Relaxed point defects in CoNi3 (P63/mmc)

Each is one defect in a periodic cell, named by the atoms that it adds and removes. Nearby atoms may have rearranged, and its site needn't be the most stable one. Unless it was free, the lattice is the bulk crystal's, which may come from another functional.

One interstitial H atom (Co12HNi36, net moment 50.2 μB), relaxed in r2SCAN with the lattice free:
49
Lattice="0 0 8.0848 7.396 4.2701 0 -7.396 4.2701 0" pbc="T T T"
Ni -1.264 0.731 0.975
Co -4.922 2.843 0.988
Ni -2.462 2.851 0.993
Co 0.003 2.853 0.988
Ni 2.468 2.851 0.993
Ni -6.126 5.001 0.975
Ni -3.692 4.979 0.993
Ni -1.233 4.98 0.993
Ni 1.239 4.98 0.993
Ni 3.697 4.979 0.993
Co -2.468 7.113 0.988
Ni 0.003 7.077 0.975
H -7.393 4.27 2.004
Co -2.468 1.427 3.02
Ni 0.003 1.463 3.034
Ni -6.126 3.538 3.034
Ni -3.692 3.56 3.015
Ni -1.233 3.56 3.015
Ni 1.239 3.56 3.015
Ni 3.697 3.56 3.015
Co -4.922 5.697 3.02
Ni -2.462 5.689 3.015
Co 0.003 5.687 3.02
Ni 2.468 5.689 3.015
Ni -1.264 7.808 3.034
Ni -1.237 0.716 5.042
Co -4.929 2.847 5.039
Ni -2.462 2.847 5.038
Co 0.003 2.845 5.039
Ni 2.467 2.847 5.038
Ni -6.153 4.986 5.042
Ni -3.695 4.98 5.038
Ni -1.231 4.982 5.038
Ni 1.237 4.982 5.038
Ni 3.701 4.98 5.038
Co -2.461 7.117 5.039
Ni 0.003 7.108 5.042
Co -2.461 1.422 7.054
Ni 0.003 1.432 7.051
Ni -6.153 3.554 7.051
Ni -3.695 3.559 7.056
Ni -1.231 3.558 7.056
Ni 1.237 3.558 7.056
Ni 3.701 3.559 7.056
Co -4.929 5.692 7.054
Ni -2.462 5.692 7.056
Co 0.003 5.695 7.054
Ni 2.467 5.692 7.056
Ni -1.237 7.824 7.051
